Relaxed surfaces of W5Sc4Co2Li2Na (P4/mmm)

Miller indices refer to the conventional cell with roughly a = 3.2 Å, c = 26.2 Å. A slab's termination, or an adsorbate's site, needn't be the most stable one. Unless it was free, the lattice is the bulk crystal's, which may come from another functional.

A (001) slab (2 Co, 2 Li, 1 Na, 4 Sc and 5 W atoms, net moment 0.3 μB), relaxed in r2SCAN with the first 9 atoms held:
14
Lattice="3.1692 0 0 0 3.1692 0 0 0 38.6545" pbc="T T F"
Sc 1.585 1.585 13.027
W 0 0 14.892
W 1.585 1.585 16.395
W 0 0 17.996
W 1.585 1.585 19.596
W 0 0 21.1
Sc 1.585 1.585 22.964
Co 0 0 24.598
Sc 1.585 1.585 26.037
Li 0 0 7.509
Sc 1.585 1.585 9.953
Co 0 0 11.4
Li 0 0 28.536
Na 1.585 1.585 31.102

A (110) slab (10 Co, 10 Li, 5 Na, 20 Sc and 25 W atoms, net moment 4.4 μB), relaxed in r2SCAN:
70
Lattice="4.482 0 0 0 26.4179 0 0 0 23.864" pbc="T T F"
Na 2.241 13.209 6.662
Sc 2.241 4.815 7.324
Sc 2.241 21.603 7.324
Sc 2.241 7.902 7.436
Li 0 10.39 7.398
Li 0 16.028 7.398
Sc 2.241 18.516 7.436
W 2.241 1.547 7.529
W 0 2.931 7.524
W 0 23.487 7.524
W 2.241 24.871 7.529
W 0 0 7.579
Co 0 6.438 7.575
Co 0 19.98 7.575
Na 0 13.209 9.355
Co 2.241 6.514 9.622
Li 2.241 10.499 9.551
Li 2.241 15.919 9.551
Co 2.241 19.903 9.622
W 2.241 0 9.703
W 0 1.606 9.714
W 2.241 3.107 9.669
Sc 0 4.952 9.669
Sc 0 8.002 9.678
Sc 0 18.416 9.678
Sc 0 21.466 9.669
W 2.241 23.311 9.669
W 0 24.812 9.714
W 0 0 11.932
W 2.241 1.603 11.932
W 0 3.115 11.932
Sc 2.241 4.945 11.932
Co 0 6.561 11.932
Sc 2.241 7.994 11.932
Li 0 10.553 11.932
Na 2.241 13.209 11.932
Li 0 15.865 11.932
Sc 2.241 18.424 11.932
Co 0 19.857 11.932
Sc 2.241 21.473 11.932
W 0 23.303 11.932
W 2.241 24.815 11.932
W 0 1.606 14.15
W 0 24.812 14.15
W 2.241 0 14.161
W 2.241 3.107 14.195
Sc 0 4.952 14.195
Co 2.241 6.514 14.242
Sc 0 8.002 14.186
Sc 0 18.416 14.186
Co 2.241 19.903 14.242
Sc 0 21.466 14.195
W 2.241 23.311 14.195
Li 2.241 10.499 14.313
Li 2.241 15.919 14.313
Na 0 13.209 14.509
W 0 0 16.285
W 2.241 1.547 16.335
W 0 2.931 16.34
Co 0 6.438 16.289
Co 0 19.98 16.289
W 0 23.487 16.34
W 2.241 24.871 16.335
Sc 2.241 7.902 16.428
Sc 2.241 18.516 16.428
Sc 2.241 4.815 16.54
Li 0 10.39 16.466
Li 0 16.028 16.466
Sc 2.241 21.603 16.54
Na 2.241 13.209 17.202

A (001) slab (4 Co, 4 Li, 2 Na, 8 Sc and 10 W atoms, net moment 1.1 μB), relaxed in r2SCAN:
28
Lattice="4.482 0 0 0 4.482 0 0 0 41.3179" pbc="T T F"
Na 2.241 0 7.512
Li 0 0 10.078
Li 2.241 2.241 10.078
Sc 2.241 0 12.603
Sc 0 2.241 12.628
Co 0 0 14.058
Co 2.241 2.241 14.058
Sc 2.241 0 15.688
Sc 0 2.241 15.694
W 0 0 17.556
W 2.241 2.241 17.556
W 2.241 0 19.059
W 0 2.241 19.059
W 0 0 20.659
W 2.241 2.241 20.659
W 2.241 0 22.259
W 0 2.241 22.259
W 0 0 23.762
W 2.241 2.241 23.762
Sc 2.241 0 25.624
Sc 0 2.241 25.63
Co 0 0 27.26
Co 2.241 2.241 27.26
Sc 2.241 0 28.69
Sc 0 2.241 28.715
Li 0 0 31.24
Li 2.241 2.241 31.24
Na 0 2.241 33.806

A (102) slab (8 Co, 8 Li, 4 Na, 16 Sc and 20 W atoms, net moment 4.7 μB), relaxed in r2SCAN with the first 20 atoms held:
56
Lattice="3.1692 0 0 0 27.1677 0 0 0 27.1806" pbc="T T F"
Li 0 13.956 11.488
W 0 0.8 11.591
W 1.585 23.024 12.035
Co 0 4.202 12.408
Na 1.585 10.996 12.408
Co 0 17.79 12.408
W 1.585 26.136 12.781
W 0 21.192 13.225
Li 0 8.036 13.327
Sc 1.585 2.243 13.567
Sc 1.585 16.021 13.614
W 0 24.21 13.949
Sc 1.585 5.232 14.284
Sc 1.585 19.009 14.331
Li 0 13.216 14.57
W 0 0.061 14.673
W 1.585 22.284 15.116
Co 0 3.463 15.489
Na 1.585 10.256 15.49
Co 0 17.05 15.49
Sc 1.585 3.735 7.564
Sc 1.585 17.552 7.608
W 0 25.79 7.979
Li 0 6.835 8.245
Sc 1.585 20.667 8.154
W 0 1.382 8.475
Li 0 14.691 8.524
W 1.585 23.887 8.952
Na 1.585 11.471 9.069
Co 0 18.743 9.216
Co 0 4.676 9.354
W 1.585 26.888 9.751
W 0 22.011 10.074
Sc 1.585 2.931 10.49
Sc 1.585 16.839 10.527
W 0 24.946 10.884
Sc 1.585 5.925 11.044
Sc 1.585 19.806 11.218
W 1.585 25.411 15.825
Li 0 7.178 16.349
W 0 20.464 16.322
Sc 1.585 1.476 16.619
Sc 1.585 15.269 16.694
W 0 23.492 17.026
Sc 1.585 18.285 17.432
Sc 1.585 4.384 17.469
W 0 26.496 17.833
W 1.585 21.498 18.212
Co 0 16.338 18.384
Co 0 2.473 18.463
W 1.585 24.759 18.733
Li 0 13.691 18.882
W 0 19.877 19.22
Na 1.585 7.212 19.379
Sc 1.585 0.947 19.734
Li 0 4.007 20.332

A (111) slab (10 Co, 10 Li, 5 Na, 20 Sc and 25 W atoms, net moment 3.8 μB), relaxed in r2SCAN with the first 25 atoms held:
70
Lattice="4.482 0 0 2.241 26.5128 0 0 0 25.8397" pbc="T T F"
W 4.482 1.026 10.935
W 2.241 2.525 11.062
Sc 4.482 4.382 11.219
Co 2.241 6.011 11.358
Sc 4.482 7.445 11.479
Li 2.241 9.94 11.691
Na 4.482 12.593 11.916
Li 2.241 15.247 12.141
Sc 4.482 17.742 12.353
Co 2.241 19.176 12.474
Sc 4.482 20.805 12.613
W 2.241 22.662 12.77
W 4.482 24.161 12.897
W 2.241 25.755 13.032
W 2.241 0.837 13.168
W 4.482 2.335 13.295
Sc 2.241 4.193 13.452
Co 4.482 5.821 13.591
Sc 2.241 7.255 13.712
Li 4.482 9.75 13.924
Na 2.241 12.404 14.149
Li 4.482 15.058 14.374
Sc 2.241 17.553 14.586
Co 4.482 18.987 14.707
Sc 2.241 20.615 14.845
Na 4.482 13.724 6.557
Li 2.241 15.884 7.703
Sc 4.482 18.246 7.894
Sc 4.482 21.337 8.039
Co 2.24 19.694 8.151
W 2.241 23.206 8.394
W 4.482 24.589 8.51
W 2.241 26.128 8.682
W 2.241 1.169 8.773
W 4.482 2.554 8.895
Sc 2.241 4.458 8.894
Na 2.241 12.777 9.236
Co 4.482 6.064 9.269
Sc 2.241 7.54 9.257
Li 4.482 10.048 9.463
Li 4.482 15.459 9.763
Sc 2.241 17.978 10.119
Co 4.482 19.46 10.186
Sc 2.241 21.013 10.363
W 4.482 22.853 10.516
W 2.241 24.347 10.682
W 4.482 25.945 10.803
W 4.482 22.46 15.017
W 2.241 23.963 15.106
W 4.482 25.559 15.255
W 4.482 0.647 15.378
W 2.241 2.14 15.544
Sc 4.482 3.98 15.704
Co 2.241 5.534 15.885
Sc 4.482 7.019 15.97
Li 2.241 9.486 16.239
Li 2.241 14.963 16.527
Sc 4.482 17.45 16.805
Co 2.241 18.93 16.796
Na 4.482 12.236 16.895
Sc 4.482 20.527 17.177
W 2.241 22.439 17.159
W 4.482 23.825 17.284
W 2.241 25.373 17.37
W 2.241 0.399 17.549
W 4.482 1.78 17.675
Co 4.482 5.253 17.929
Sc 2.241 3.615 18.045
Sc 2.241 6.675 18.189
Li 4.482 9.079 18.431

A (112) slab (10 Co, 10 Li, 5 Na, 20 Sc and 25 W atoms, net moment 4.3 μB), relaxed in r2SCAN with the first 30 atoms held:
70
Lattice="4.482 0 0 0 26.7954 0 0 0 27.2655" pbc="T T F"
Na 2.241 12.273 11.423
W 2.241 25.671 11.423
W 0 0.453 11.691
W 2.241 1.936 11.943
Li 0 14.899 11.869
Sc 0 3.774 12.254
Sc 2.241 17.368 12.288
Co 2.241 5.385 12.528
Co 0 18.786 12.528
Sc 0 6.804 12.768
Sc 2.241 20.398 12.802
W 0 22.236 13.114
Li 2.241 9.272 13.187
W 2.241 23.718 13.365
Na 0 11.898 13.633
W 0 25.296 13.633
W 2.241 0.078 13.9
Li 2.241 14.524 14.078
W 0 1.561 14.152
Sc 2.241 3.399 14.464
Sc 0 16.993 14.497
Co 0 5.01 14.737
Co 2.241 18.412 14.738
Sc 2.241 6.429 14.978
Sc 0 20.023 15.011
W 2.241 21.861 15.323
Li 0 8.898 15.397
W 0 23.343 15.575
Na 2.241 11.523 15.842
W 2.241 24.921 15.842
Li 0 15.957 7.421
Sc 2.241 18.317 7.866
Co 0 19.703 8.255
Sc 2.241 21.345 8.282
Na 0 12.786 8.767
W 0 23.146 8.796
W 2.241 24.513 9.029
W 0 26.033 9.327
W 2.241 0.776 9.548
Li 2.241 15.365 9.586
W 0 2.147 9.786
Sc 2.241 4.046 9.945
Sc 0 17.782 10.059
Co 2.241 19.256 10.264
Co 0 5.612 10.451
Sc 2.241 7.091 10.562
Sc 0 20.791 10.579
W 2.241 22.613 10.887
Li 0 9.598 10.965
W 0 24.089 11.173
W 0 26.503 16.093
Li 0 14.199 16.301
W 2.241 1.183 16.378
Sc 0 3.006 16.687
Sc 2.241 16.706 16.703
Co 0 18.185 16.815
Co 2.241 4.541 17.001
Sc 0 6.015 17.206
Sc 2.241 19.751 17.32
W 0 21.65 17.479
Li 2.241 8.431 17.68
W 2.241 23.02 17.717
W 0 24.559 17.938
W 2.241 26.079 18.236
W 0 0.651 18.47
Na 0 11.01 18.499
Sc 2.241 2.452 18.983
Co 0 4.094 19.011
Sc 2.241 5.48 19.399
Li 0 7.84 19.844

A (113) slab (10 Co, 10 Li, 5 Na, 20 Sc and 25 W atoms, net moment 4 μB), relaxed in r2SCAN with the first 32 atoms held:
70
Lattice="4.482 0 0 2.241 27.26 0 0 0 28.1711" pbc="T T F"
Sc 4.482 16.151 11.794
Li 4.482 8.009 12.034
W 2.241 26.047 12
Co 2.241 17.545 12.148
W 2.241 0.245 12.371
Sc 4.482 19.129 12.552
Na 2.241 10.59 12.691
Sc 4.482 2.051 12.83
W 2.241 20.936 13.011
Co 2.241 3.635 13.233
Li 4.482 13.171 13.348
W 4.482 22.393 13.382
Sc 4.482 5.03 13.588
W 2.241 23.944 13.777
Sc 2.241 15.598 13.965
Li 2.241 7.456 14.206
W 4.482 25.495 14.171
Co 4.482 16.992 14.32
W 2.241 26.952 14.542
Sc 2.241 18.577 14.723
Na 4.482 10.038 14.863
Sc 2.241 1.499 15.002
W 4.482 20.383 15.183
Co 4.482 3.083 15.405
Li 2.241 12.619 15.52
W 2.241 21.84 15.554
Sc 2.241 4.477 15.76
W 4.482 23.391 15.949
Sc 4.482 15.045 16.137
W 2.241 24.942 16.343
Li 4.482 6.904 16.378
Co 2.241 16.44 16.492
Sc 4.482 17.47 7.451
Co 2.241 18.83 7.984
Sc 4.482 20.446 8.121
W 2.241 22.205 8.78
Li 4.482 14.494 8.913
W 4.482 23.544 9.126
W 2.241 25.031 9.546
Sc 2.241 16.785 9.606
Co 4.482 18.208 9.92
W 4.482 26.547 9.891
Na 4.482 11.273 10.084
W 4.482 0.632 10.238
Sc 2.241 19.716 10.369
Sc 2.241 2.51 10.552
W 4.482 21.497 10.822
Co 4.482 4.03 11.183
Li 2.241 13.733 11.174
W 2.241 22.944 11.228
Sc 2.241 5.498 11.41
W 4.482 24.499 11.611
W 4.482 26.39 16.731
Sc 4.482 18.077 16.993
Sc 4.482 0.912 17.189
Na 2.241 9.301 17.278
W 2.241 19.993 17.311
Co 2.241 2.417 17.625
Li 4.482 11.895 17.74
W 4.482 21.34 17.664
Sc 4.482 3.861 17.959
W 2.241 22.851 18.014
W 4.482 24.343 18.436
Li 2.241 6.17 18.693
W 2.241 25.684 18.789
Sc 2.241 0.156 19.444
Co 4.482 1.787 19.598
Na 4.482 8.599 19.85
Sc 2.241 3.126 20.1
Li 4.482 5.367 20.81

A (113) slab (10 Co, 10 Li, 5 Na, 20 Sc and 25 W atoms, net moment 3.4 μB), relaxed in r2SCAN with the first 37 atoms held:
70
Lattice="4.482 0 0 2.241 27.26 0 0 0 28.7887" pbc="T T F"
Co 2.241 4.741 11.679
Li 4.482 14.277 11.794
W 4.482 23.498 11.828
Sc 4.482 6.135 12.034
W 2.241 25.049 12.223
Sc 2.241 16.703 12.411
W 4.482 26.6 12.617
Li 2.241 8.562 12.652
Co 4.482 18.098 12.766
W 4.482 0.797 12.988
Sc 2.241 19.682 13.169
Na 4.482 11.143 13.308
Sc 2.241 2.604 13.448
W 4.482 21.488 13.629
Co 4.482 4.188 13.851
Li 2.241 13.724 13.965
W 2.241 22.946 14
Sc 2.241 5.582 14.206
W 4.482 24.497 14.394
Sc 4.482 16.151 14.583
Li 4.482 8.009 14.823
W 2.241 26.047 14.789
Co 2.241 17.545 14.938
W 2.241 0.245 15.16
Sc 4.482 19.129 15.341
Na 2.241 10.59 15.48
Sc 4.482 2.051 15.62
W 2.241 20.936 15.801
Co 2.241 3.635 16.023
Li 4.482 13.171 16.137
W 4.482 22.393 16.171
Sc 4.482 5.03 16.378
W 2.241 23.944 16.566
Sc 2.241 15.598 16.755
Li 2.241 7.456 16.995
W 4.482 25.495 16.961
Co 4.482 16.992 17.109
Li 4.482 15.552 7.549
Sc 2.241 17.996 8.072
Co 4.482 19.371 8.576
Sc 2.241 20.998 8.737
W 4.482 22.755 9.385
Li 2.241 15.078 9.619
W 2.241 24.097 9.736
Sc 4.482 17.317 10.221
W 4.482 25.591 10.159
Co 2.241 18.749 10.541
W 2.241 27.102 10.508
Na 2.241 11.869 10.648
W 2.241 1.189 10.858
Sc 4.482 20.262 10.981
Sc 4.482 3.109 11.18
W 2.241 22.048 11.435
W 2.241 26.942 17.348
Sc 2.241 18.623 17.607
Sc 2.241 1.464 17.805
W 4.482 20.544 17.928
Na 4.482 9.94 17.958
Co 4.482 2.968 18.239
W 2.241 21.89 18.282
Sc 2.241 4.413 18.577
W 4.482 23.401 18.63
W 2.241 24.895 19.052
Li 4.482 6.719 19.307
W 4.482 26.235 19.406
Sc 4.482 0.708 20.059
Co 2.241 2.341 20.214
Na 2.241 8.954 20.516
Sc 4.482 3.666 20.716
Li 2.241 5.834 21.469

A (114) slab (10 Co, 10 Li, 5 Na, 20 Sc and 25 W atoms, net moment 4.2 μB), relaxed in r2SCAN with the first 38 atoms held:
70
Lattice="4.482 0 0 0 27.8973 0 0 0 28.5565" pbc="T T F"
Sc 0 1.104 11.63
W 2.241 22.061 11.642
Sc 0 15.242 11.694
Co 2.241 2.652 12.155
Na 2.241 9.628 12.156
Co 2.241 16.604 12.157
W 0 23.577 12.156
Sc 0 4.015 12.618
Sc 0 18.152 12.682
W 2.241 25.092 12.67
Li 0 12.15 13.012
W 0 26.516 13.153
W 2.241 19.917 13.281
Li 2.241 6.386 13.422
Sc 2.241 0.384 13.752
Sc 2.241 14.522 13.816
W 0 21.341 13.764
Co 0 1.932 14.278
Na 0 8.908 14.278
Co 0 15.884 14.279
W 2.241 22.857 14.278
Sc 2.241 3.295 14.74
Sc 2.241 17.432 14.804
W 0 24.372 14.792
Li 2.241 11.43 15.134
W 2.241 25.796 15.276
W 0 19.197 15.403
Li 0 5.666 15.545
Sc 0 13.801 15.939
W 2.241 20.621 15.886
Sc 0 27.561 15.875
Co 2.241 1.212 16.4
Na 2.241 8.188 16.4
Co 2.241 15.164 16.401
W 0 22.137 16.4
Sc 0 2.575 16.862
Sc 0 16.712 16.926
W 2.241 23.652 16.915
Sc 0 16.91 7.463
Co 2.241 18.224 8.104
Sc 0 19.821 8.36
Li 0 13.844 8.682
W 2.241 21.518 9.149
Na 0 10.596 9.632
Sc 2.241 16.054 9.56
W 0 22.826 9.603
Co 0 17.444 9.986
W 2.241 24.282 10.143
Sc 2.241 18.914 10.551
W 0 25.761 10.61
Li 2.241 12.904 10.886
W 0 20.65 11.14
W 2.241 27.08 11.073
Li 0 7.215 11.274
Li 0 10.601 17.283
W 0 25.064 17.417
W 2.241 18.634 17.483
Li 2.241 4.912 17.671
W 0 19.952 17.946
Sc 2.241 26.799 18.006
W 2.241 21.431 18.414
Co 0 0.372 18.57
Na 0 7.22 18.924
Sc 2.241 1.763 18.997
W 0 22.888 18.954
W 2.241 24.195 19.407
Li 0 3.972 19.874
Sc 0 25.892 20.196
Co 2.241 27.49 20.452
Sc 0 0.906 21.093

A (103) slab (8 Co, 8 Li, 4 Na, 16 Sc and 20 W atoms, net moment 4.2 μB), relaxed in r2SCAN with the first 21 atoms held:
56
Lattice="3.1692 0 0 0 28.0767 0 0 0 26.647" pbc="T T F"
Sc 1.585 18.573 11.292
Na 1.585 9.746 11.483
W 0 23.784 11.483
Sc 1.585 0.918 11.674
Li 0 6.703 12.072
Co 0 16.498 12.229
W 1.585 21.742 12.432
W 0 26.704 12.534
Sc 1.585 3.81 12.715
Sc 1.585 14.608 13.233
W 0 19.79 13.414
W 1.585 24.753 13.516
Co 0 1.92 13.719
Li 0 11.715 13.876
Sc 1.585 17.499 14.274
Na 1.585 8.672 14.465
W 0 22.711 14.465
Sc 1.585 27.922 14.656
Li 0 5.63 15.054
Co 0 15.425 15.211
W 1.585 20.668 15.414
Li 0 16.668 7.264
W 0 22.271 7.571
W 1.585 26.853 7.805
Na 1.585 13.333 7.87
Co 0 4.245 8.043
Li 0 7.033 8.288
Sc 1.585 19.718 8.273
W 0 24.791 8.475
Sc 1.585 2.109 8.588
Co 0 17.823 9.366
W 1.585 22.812 9.498
W 0 27.767 9.5
Sc 1.585 4.893 9.849
Sc 1.585 15.823 10.113
W 0 20.843 10.427
W 1.585 25.808 10.575
Co 0 2.878 10.653
Li 0 12.924 10.918
W 0 25.639 15.531
Sc 1.585 2.689 15.702
Sc 1.585 13.42 16.061
W 0 18.706 16.464
W 1.585 23.652 16.452
Co 0 0.691 16.777
Sc 1.585 16.25 17.359
W 0 21.657 17.485
Na 1.585 7.744 17.734
Sc 1.585 26.648 17.695
Li 0 11.366 17.848
Co 0 14.048 17.837
Li 0 4.536 17.937
W 1.585 19.588 18.17
W 0 24.161 18.39
Sc 1.585 1.663 18.517
Sc 1.585 13.811 19.534
